Relaxed structures from a DFT study of Ti at the coincidence interface of Ir(111) with β-Si3N4(0001)

They can include metastable forms and reference structures, such as a clean host or a free molecule. Learned potentials proposed many of the starting structures, and made any amorphous part.

A slab (Ir125N96Si72Ti), relaxed in r2SCAN with the first 67 atoms held:
294
Lattice="13.5935 0 0 -6.7967 11.7723 0 0 0 34.08" pbc="T T F"
N 4.512 0.007 15.265
N 11.263 1.143 15.309
N 2.021 1.412 15.267
N 6.974 1.462 15.267
Si 5.238 1.579 15.294
N 4.63 4.959 15.343
N 0.153 5.286 15.309
N 8.916 5.365 15.309
N -2.256 8.92 15.267
N 1.944 9.202 15.343
N 6.962 9.406 15.343
Si -1.286 10.365 15.294
Si -4.009 11.622 15.294
Si -1.24 2.526 15.41
Si 9.57 3.73 15.41
Si -1.59 5.539 15.41
Si 5.612 6.444 15.424
Si 2.74 7.608 15.424
Si 5.184 9.514 15.424
N 11.308 3.931 15.517
N 4.512 7.856 15.495
Si 10.638 0.276 16.682
Si 7.883 1.437 16.733
Si 1.588 2.211 16.733
N 4.718 2.366 16.71
N 2.419 3.825 16.675
Si 4.221 4.007 16.731
Si 1.216 5.178 16.682
Si 8.479 6.34 16.682
N 6.784 6.451 16.665
N 2.16 6.59 16.665
N -4.545 8.058 16.675
Si -2.731 8.146 16.733
Si 7.99 9.528 16.731
Si 1.325 10.032 16.731
N -0.345 10.422 16.71
N 4.593 10.525 16.665
N -4.431 10.778 16.71
N 2.068 11.683 16.675
N -0.155 2.509 16.801
N 9.012 2.798 16.801
N -2.118 6.487 16.801
Ir 4.514 1.592 18.641
Ir 10.074 1.666 18.585
Ir 0.295 3.995 18.585
Ir 9.963 6.134 18.585
Ir -3.658 10.989 18.641
Ir -0.913 10.986 18.641
Ir -0.835 1.588 18.661
Ir 8.554 3.848 18.661
Ir 7.115 6.255 18.73
Ir -0.98 6.359 18.661
Ir 1.825 6.401 18.73
Ir 4.596 10.91 18.73
Ir 11.308 3.931 18.84
Ir 3.032 3.961 18.783
Ir 5.827 3.951 18.783
Ir 8.624 8.521 18.783
Ir 0.473 8.669 18.783
Ir 7.236 10.947 18.783
Ir 1.879 11.084 18.783
Ir 1.815 1.53 18.889
Ir 7.179 1.582 18.889
Ir 4.49 6.31 18.857
Ir 3.184 8.647 18.857
Ir 5.862 8.61 18.857
Ir -2.255 8.682 18.889
N 4.443 0.04 6.486
N 11.313 3.9 6.536
N 4.536 7.867 6.508
Ti 6.992 11.348 6.46
Si 5.222 9.569 6.609
Si -4.18 11.611 6.607
N 6.953 1.427 6.722
N 4.525 5.019 6.726
N 0.186 5.309 6.704
N 8.857 5.365 6.718
N -2.325 8.97 6.725
N 2.088 9.289 6.709
N 11.705 0.942 6.775
N 1.645 1.249 6.787
Si 5.361 1.439 6.95
Si 2.853 7.896 6.939
N 6.954 9.482 6.862
Si -1.516 10.341 6.938
Si -1.39 2.473 7.015
Si 9.61 3.976 6.967
Si -1.394 5.375 6.957
Si 5.313 6.398 6.971
N 9.081 0.035 8.022
Si 7.994 1.431 8.043
N 2.255 3.919 8.045
Si 1.215 5.357 8.045
Si -2.787 8.049 8.05
Si 1.547 10.175 8.029
Si 10.851 0.171 8.083
Si 1.508 2.323 8.098
N 4.663 2.453 8.137
N 9.118 2.851 8.148
Si 4.013 4.127 8.053
Si 8.318 6.224 8.067
N -2.084 6.388 8.146
N 2.287 6.795 8.136
N 9.049 7.829 8.078
N -0.254 10.401 8.116
N -0.246 2.647 8.249
N 6.55 6.49 8.155
Si 8.034 9.24 8.162
N 4.711 10.319 8.18
N -4.6 10.735 8.159
N -2.287 11.768 9.518
N 11.34 1.04 9.586
N 1.984 1.458 9.582
N 7.025 1.487 9.563
Si 5.248 1.628 9.596
Si 9.523 3.764 9.632
N 11.298 3.952 9.579
N 4.542 4.941 9.575
N 0.234 5.422 9.57
N 8.758 5.357 9.58
Si -1.529 5.574 9.625
Si 5.545 6.403 9.623
Si 2.719 7.69 9.608
N 4.495 7.843 9.554
N -2.262 8.859 9.566
N 1.973 9.301 9.56
N 7.01 9.282 9.609
Si 5.244 9.466 9.589
Si -1.242 10.316 9.589
Si -4.082 11.617 9.572
Si -1.257 2.505 9.675
N 9.049 0.005 11.007
Si 10.814 0.18 11.014
Si 8.006 1.438 11
Si 1.529 2.326 11.018
N 4.747 2.497 11.016
N 9.042 2.888 11.048
N 2.249 3.942 11.017
Si 4.015 4.12 11.012
Si 1.209 5.378 11.011
Si 8.311 6.237 11.017
N -2.049 6.42 11.047
N 6.544 6.41 11.046
N 2.236 6.824 11.038
N 9.041 7.853 11.024
Si -2.791 8.038 11.006
Si 7.996 9.29 11.036
Si 1.528 10.158 11.004
N -0.243 10.327 11.012
N 4.753 10.335 11.037
N -4.569 10.745 11.014
N -0.246 2.5 11.078
N 4.513 0.007 12.424
N 2.005 1.447 12.45
N 7.012 1.462 12.441
Si 5.238 1.628 12.449
N -2.273 8.889 12.443
Si -1.242 10.341 12.446
Si -4.052 11.597 12.445
N 11.325 1.041 12.459
Si -1.248 2.491 12.512
Si 9.541 3.751 12.496
N 11.307 3.931 12.511
N 4.53 4.973 12.463
N 0.208 5.391 12.455
N 8.799 5.361 12.457
Si -1.557 5.551 12.494
Si 5.555 6.424 12.495
Si 2.749 7.67 12.489
N 4.511 7.856 12.498
N 2.008 9.284 12.457
N 6.998 9.31 12.477
Si 5.229 9.478 12.489
Si 10.814 0.191 13.896
Si 8.01 1.444 13.878
Si 1.519 2.32 13.883
N -0.253 2.484 13.944
N 4.745 2.499 13.876
N 9.039 2.897 13.935
N 2.251 3.942 13.934
Si 4.032 4.121 13.904
Si 1.199 5.375 13.893
Si 8.318 6.228 13.896
N -2.046 6.413 13.934
N 6.559 6.424 13.921
N 2.249 6.8 13.918
N 9.034 7.855 13.935
Si -2.788 8.031 13.879
Si 7.988 9.308 13.911
Si 1.517 10.138 13.902
N -0.243 10.333 13.875
N 4.726 10.342 13.921
N -4.557 10.735 13.877
N 2.251 11.77 13.931
Ir 11.317 0.819 20.843
Ir 0.402 5.488 20.844
Ir 8.612 5.476 20.844
Ir 0.422 0.787 20.996
Ir 3.198 0.765 20.951
Ir 5.828 0.762 20.952
Ir 8.602 0.818 21.021
Ir -0.931 3.138 21.004
Ir 1.761 3.139 21.019
Ir 4.485 3.136 20.956
Ir 9.948 3.147 21.004
Ir 7.237 3.155 20.995
Ir -2.28 5.496 21.003
Ir 3.112 5.494 20.971
Ir 5.866 5.467 20.984
Ir -3.624 7.824 21.019
Ir -0.919 7.839 20.997
Ir 7.251 7.818 20.971
Ir 1.772 7.871 20.983
Ir 4.512 7.851 21.019
Ir -4.985 10.186 20.954
Ir 0.443 10.232 20.955
Ir 3.17 10.243 20.972
Ir 5.899 10.217 20.985
Ir -2.286 10.257 20.953
Ir 1.79 0 23.196
Ir 4.512 0.004 23.216
Ir 7.23 0.01 23.178
Ir 9.955 -0.001 23.189
Ir 0.422 2.351 23.202
Ir 3.148 2.354 23.179
Ir 5.869 2.363 23.196
Ir 8.59 2.372 23.204
Ir 11.303 2.353 23.187
Ir -0.919 4.71 23.184
Ir 1.793 4.722 23.189
Ir 4.499 4.708 23.186
Ir 7.22 4.724 23.196
Ir 9.947 4.72 23.185
Ir -2.274 7.06 23.203
Ir 0.448 7.069 23.196
Ir 3.142 7.076 23.193
Ir 5.869 7.054 23.192
Ir 8.581 7.062 23.19
Ir -3.639 9.419 23.178
Ir -0.921 9.421 23.196
Ir 1.794 9.436 23.186
Ir 4.525 9.426 23.194
Ir 7.242 9.414 23.186
Ir 5.867 11.763 23.195
Ir 1.79 1.571 25.412
Ir 4.505 1.573 25.39
Ir 7.226 1.579 25.412
Ir 9.951 1.581 25.392
Ir 12.664 1.573 25.403
Ir 0.426 3.929 25.391
Ir 3.142 3.928 25.394
Ir 5.87 3.931 25.4
Ir 8.588 3.934 25.403
Ir 11.308 3.929 25.403
Ir -0.922 6.282 25.403
Ir 1.787 6.282 25.404
Ir 4.509 6.283 25.402
Ir 7.234 6.279 25.404
Ir 9.952 6.278 25.393
Ir -2.28 8.638 25.412
Ir 0.434 8.637 25.4
Ir 3.153 8.64 25.401
Ir 5.873 8.636 25.402
Ir 8.596 8.63 25.395
Ir -3.64 10.988 25.39
Ir -0.925 10.999 25.39
Ir 1.796 11.002 25.395
Ir 4.513 10.999 25.404
Ir 7.229 10.992 25.4
Ir 0.435 0.786 27.581
Ir 3.155 0.787 27.575
Ir 5.869 0.787 27.576
Ir 8.589 0.796 27.574
Ir 11.304 0.788 27.574
Ir -0.93 3.147 27.576
Ir 1.786 3.14 27.572
Ir 4.512 3.147 27.56
Ir 7.227 3.144 27.579
Ir 9.952 3.147 27.577
Ir -2.285 5.492 27.577
Ir 0.438 5.496 27.575
Ir 3.148 5.499 27.569
Ir 5.87 5.495 27.576
Ir 8.59 5.502 27.576
Ir 7.231 7.849 27.568
Ir -3.639 7.851 27.573
Ir -0.927 7.856 27.578
Ir 1.789 7.853 27.575
Ir 4.511 7.853 27.576
Ir -5.007 10.207 27.56
Ir -2.285 10.21 27.577
Ir 0.436 10.206 27.559
Ir 3.154 10.209 27.568
Ir 5.875 10.211 27.575

A slab (Ir125N96Si72Ti), relaxed in r2SCAN with the first 67 atoms held:
294
Lattice="13.5935 0 0 -6.7967 11.7723 0 0 0 34.08" pbc="T T F"
N 4.512 0.007 15.265
N 11.263 1.143 15.309
N 2.021 1.412 15.267
N 6.974 1.462 15.267
Si 5.238 1.579 15.294
N 4.63 4.959 15.343
N 0.153 5.286 15.309
N 8.916 5.365 15.309
N -2.256 8.92 15.267
N 1.944 9.202 15.343
N 6.962 9.406 15.343
Si -1.286 10.365 15.294
Si -4.009 11.622 15.294
Si -1.24 2.526 15.41
Si 9.57 3.73 15.41
Si -1.59 5.539 15.41
Si 5.612 6.444 15.424
Si 2.74 7.608 15.424
Si 5.184 9.514 15.424
N 11.308 3.931 15.517
N 4.512 7.856 15.495
Si 10.638 0.276 16.682
Si 7.883 1.437 16.733
Si 1.588 2.211 16.733
N 4.718 2.366 16.71
N 2.419 3.825 16.675
Si 4.221 4.007 16.731
Si 1.216 5.178 16.682
Si 8.479 6.34 16.682
N 6.784 6.451 16.665
N 2.16 6.59 16.665
N -4.545 8.058 16.675
Si -2.731 8.146 16.733
Si 7.99 9.528 16.731
Si 1.325 10.032 16.731
N -0.345 10.422 16.71
N 4.593 10.525 16.665
N -4.431 10.778 16.71
N 2.068 11.683 16.675
N -0.155 2.509 16.801
N 9.012 2.798 16.801
N -2.118 6.487 16.801
Ir 4.514 1.592 18.641
Ir 10.074 1.666 18.585
Ir 0.295 3.995 18.585
Ir 9.963 6.134 18.585
Ir -3.658 10.989 18.641
Ir -0.913 10.986 18.641
Ir -0.835 1.588 18.661
Ir 8.554 3.848 18.661
Ir 7.115 6.255 18.73
Ir -0.98 6.359 18.661
Ir 1.825 6.401 18.73
Ir 4.596 10.91 18.73
Ir 11.308 3.931 18.84
Ir 3.032 3.961 18.783
Ir 5.827 3.951 18.783
Ir 8.624 8.521 18.783
Ir 0.473 8.669 18.783
Ir 7.236 10.947 18.783
Ir 1.879 11.084 18.783
Ir 1.815 1.53 18.889
Ir 7.179 1.582 18.889
Ir 4.49 6.31 18.857
Ir 3.184 8.647 18.857
Ir 5.862 8.61 18.857
Ir -2.255 8.682 18.889
Ti -0.496 7.89 6.438
N -2.222 3.978 6.506
N 4.484 7.87 6.536
N -2.288 11.756 6.49
Si -1.489 5.662 6.631
Si -1.157 10.307 6.591
N 11.322 1.111 6.731
N 2.046 1.421 6.722
N 6.971 1.39 6.705
N 4.468 5.033 6.701
N 8.89 5.366 6.731
N 6.979 9.259 6.713
N 0.219 5.804 6.797
N 1.729 9.006 6.768
Si 5.38 1.426 6.925
N -2.091 8.842 6.856
Si 2.847 0.048 6.955
Si 12.124 2.485 6.966
Si 9.679 3.983 6.952
Si 5.32 6.365 6.957
Si 2.805 7.809 7.015
Si 5.4 9.306 6.965
Si 8.008 1.415 8.026
N 2.228 3.935 8.044
Si 3.994 4.117 8.041
N 2.255 11.733 8.021
Si 10.804 0.204 8.05
Si 1.529 2.309 8.05
N 4.708 2.47 8.119
N 9.105 2.86 8.132
Si 1.219 5.381 8.105
Si 8.329 6.228 8.056
N 6.54 6.452 8.147
N 9.018 7.861 8.076
Si 7.993 9.296 8.062
Si 1.487 10.132 8.078
N 4.675 10.294 8.148
N -4.489 10.699 8.137
N -0.245 2.583 8.155
N -2.05 6.443 8.182
N 2.379 6.734 8.249
Si -2.846 8.028 8.158
N -0.249 10.374 8.161
N 4.51 0.029 9.524
N 11.338 1.015 9.573
N 1.968 1.443 9.568
N 7.039 1.486 9.552
Si 5.268 1.647 9.587
Si -1.25 2.485 9.618
Si 9.523 3.758 9.611
N 11.3 3.936 9.551
N 4.54 4.934 9.568
N 0.232 5.399 9.592
N 8.767 5.367 9.576
Si -1.532 5.563 9.596
Si 5.557 6.381 9.625
N 4.536 7.855 9.578
N -2.297 8.896 9.601
N 1.997 9.274 9.583
N 7.021 9.347 9.576
Si 5.26 9.485 9.631
Si -1.255 10.338 9.567
Si -4.062 11.613 9.601
Si 2.764 7.678 9.674
N 9.046 0.003 11.007
Si 10.808 0.19 11.01
Si 8.008 1.441 10.994
Si 1.52 2.314 11.002
N -0.253 2.492 11.044
N 4.76 2.504 11.012
N 9.042 2.89 11.04
N 2.252 3.93 11.017
Si 4.016 4.115 11.011
Si 1.21 5.361 11.027
Si 8.319 6.234 11.015
N -2.045 6.415 11.044
N 6.55 6.404 11.046
N 9.038 7.853 11.023
Si -2.788 8.035 11.025
Si 8.001 9.293 11.016
Si 1.519 10.157 11.013
N -0.252 10.324 11.01
N 4.745 10.342 11.046
N -4.562 10.741 11.019
N 2.25 6.807 11.075
N 4.512 0.008 12.426
N 1.999 1.444 12.442
N 7.014 1.463 12.437
Si 5.241 1.628 12.445
Si -1.241 10.34 12.444
N 11.323 1.044 12.455
Si -1.247 2.493 12.492
Si 9.544 3.749 12.489
N 11.308 3.931 12.504
N 4.53 4.973 12.461
N 0.209 5.384 12.463
N 8.801 5.36 12.457
Si -1.559 5.551 12.489
Si 5.557 6.422 12.495
Si 2.749 7.669 12.513
N 4.513 7.857 12.505
N -2.273 8.886 12.456
N 2.006 9.283 12.465
N 6.999 9.312 12.463
Si 5.231 9.478 12.497
Si -4.051 11.599 12.45
N 9.048 0 13.932
Si 10.814 0.196 13.894
Si 8.01 1.447 13.876
Si 1.516 2.318 13.878
N -0.256 2.483 13.933
N 4.746 2.498 13.874
N 9.041 2.898 13.932
N 2.253 3.94 13.934
Si 4.034 4.119 13.903
Si 1.199 5.37 13.899
Si 8.32 6.226 13.894
N -2.046 6.411 13.935
N 6.56 6.424 13.921
N 2.249 6.796 13.93
N 9.032 7.854 13.935
Si -2.788 8.028 13.884
Si 7.988 9.307 13.906
Si 1.515 10.141 13.906
N -0.243 10.335 13.877
N 4.727 10.345 13.921
N -4.559 10.735 13.877
Ir 11.317 0.819 20.843
Ir 0.403 5.488 20.844
Ir 8.612 5.475 20.844
Ir 0.423 0.787 20.996
Ir 3.198 0.764 20.951
Ir 5.829 0.762 20.952
Ir 8.602 0.817 21.022
Ir -0.931 3.138 21.004
Ir 1.762 3.138 21.02
Ir 4.486 3.136 20.956
Ir 9.948 3.147 21.004
Ir 7.237 3.154 20.995
Ir -2.279 5.496 21.004
Ir 3.112 5.493 20.971
Ir 5.866 5.467 20.985
Ir -3.623 7.824 21.019
Ir -0.919 7.839 20.997
Ir 7.252 7.818 20.971
Ir 1.772 7.871 20.983
Ir 4.512 7.851 21.02
Ir -4.985 10.185 20.954
Ir 0.443 10.232 20.955
Ir 3.171 10.242 20.972
Ir 5.899 10.217 20.985
Ir -2.286 10.257 20.953
Ir 1.791 -0.001 23.196
Ir 4.513 0.003 23.216
Ir 7.23 0.009 23.179
Ir 9.955 -0.001 23.189
Ir 0.423 2.351 23.202
Ir 3.149 2.354 23.179
Ir 5.869 2.363 23.197
Ir 8.591 2.372 23.204
Ir 11.303 2.352 23.187
Ir -0.918 4.71 23.184
Ir 1.794 4.722 23.189
Ir 4.5 4.707 23.186
Ir 7.221 4.724 23.196
Ir 9.948 4.72 23.185
Ir -2.273 7.059 23.204
Ir 0.449 7.069 23.196
Ir 3.142 7.075 23.193
Ir 5.87 7.054 23.193
Ir 8.582 7.062 23.19
Ir -3.638 9.418 23.178
Ir -0.92 9.421 23.196
Ir 1.795 9.436 23.186
Ir 4.526 9.426 23.194
Ir 7.243 9.414 23.186
Ir 5.867 11.762 23.195
Ir 1.791 1.57 25.412
Ir 4.506 1.572 25.39
Ir 7.228 1.578 25.413
Ir 9.953 1.58 25.392
Ir 12.665 1.572 25.403
Ir 0.427 3.928 25.391
Ir 3.143 3.927 25.394
Ir 5.871 3.93 25.4
Ir 8.589 3.933 25.403
Ir 11.309 3.928 25.403
Ir -0.921 6.281 25.403
Ir 1.788 6.281 25.404
Ir 4.51 6.282 25.403
Ir 7.235 6.278 25.404
Ir 9.953 6.277 25.393
Ir -2.279 8.638 25.413
Ir 0.436 8.636 25.401
Ir 3.154 8.639 25.401
Ir 5.874 8.635 25.402
Ir 8.597 8.629 25.395
Ir -3.638 10.987 25.39
Ir -0.924 10.999 25.39
Ir 1.797 11.001 25.395
Ir 4.514 10.998 25.404
Ir 7.23 10.991 25.4
Ir 0.436 0.785 27.582
Ir 3.156 0.786 27.575
Ir 5.87 0.786 27.576
Ir 8.59 0.795 27.574
Ir 11.305 0.787 27.575
Ir -0.929 3.146 27.576
Ir 1.787 3.139 27.573
Ir 4.513 3.146 27.56
Ir 7.228 3.143 27.579
Ir 9.954 3.146 27.577
Ir -2.284 5.491 27.577
Ir 0.439 5.495 27.576
Ir 3.149 5.498 27.569
Ir 5.871 5.494 27.576
Ir 8.591 5.501 27.576
Ir -3.638 7.85 27.573
Ir 7.232 7.848 27.569
Ir -0.926 7.855 27.579
Ir 1.79 7.852 27.575
Ir 4.513 7.852 27.576
Ir -5.006 10.206 27.56
Ir -2.284 10.209 27.578
Ir 0.437 10.205 27.56
Ir 3.155 10.209 27.569
Ir 5.876 10.21 27.575
